BeZn3Se2S2 (Cmm2)

BeZn3Se2S2 was modelled from BeZn3Se4 (P-43m; itself a constructed crystal) by replacing 50% of the Se by S in an ordered pattern.

How was it computed?
We optimised the atoms and lattice with plane-wave HSE06 in our DFT code, keeping the symmetry. For comparison we relaxed it with r2SCAN (our DFT code) and AM05+U (VASP; U = 7.5 eV on Zn d).

Computing times, on virtual CPUs of a shared AMD EPYC server
Method | k-points | One run
HSE06 (our DFT code) | 5×5×5 | 99 s on 2 CPUs
r2SCAN (our DFT code) | 5×5×5 | 52 s on 1 CPU
AM05+U (VASP) | 5×5×5 | not given
GLLB-SC (GPAW) | 5×5×5 | not given
OFR2 (VASP) | 5×5×5 | not given
DD-RSH-CAM (VASP) | 3×3×3 | not given
One run is the wall time to compute the 8-atom cell from scratch, at fixed geometry with those k-points, plus any analysis of its bands, orbitals and charges, which differs between methods. One run of DD-RSH-CAM (VASP) leaves out the run for its permittivity.

The formation energy's elemental references include the S8 molecule.

What does the calculation predict?
Band gap (eV): HSE06 gives 3.20, r2SCAN gives 2.70, AM05+U gives 2.58
Formation energy (eV/atom): HSE06 gives −0.927, r2SCAN gives −0.936
Volume per atom (Å³): HSE06 gives 19.92, r2SCAN gives 19.68, AM05+U gives 18.88
Bulk modulus (GPa): HSE06 gives 73, r2SCAN gives 75, AM05+U gives 73
Harmonic-mean electron mass (m_e): r2SCAN gives 0.217, AM05+U gives 0.243
Harmonic-mean hole mass (m_e): r2SCAN gives 0.45, AM05+U gives 0.43

In HSE06 the gap is direct.

What is known of its stability?
At 0 K, PBEsol in our DFT code finds no imaginary vibration at the zone centre. Its HSE06 energy of mixing from BeZn3Se4 and BeZn3S4 in the P-43m structure is +11 meV/atom.

Where are the atoms?
The crystal is orthorhombic (Cmm2). Its primitive cell in extended XYZ format, in Å:
8
Lattice="0 3.8323 -3.8323 -0.0177 3.8343 3.8343 5.4225 -0.0125 -0.0125" pbc="T T T"
Be 0 0.059 -0.059
Zn 2.702 1.947 1.875
Zn 2.711 1.858 -1.871
Zn -0.009 3.781 0.053
S 1.267 1.798 -0.007
S 4.138 3.829 2.023
Se 1.262 5.864 -0.004
Se 4.143 3.826 -2.042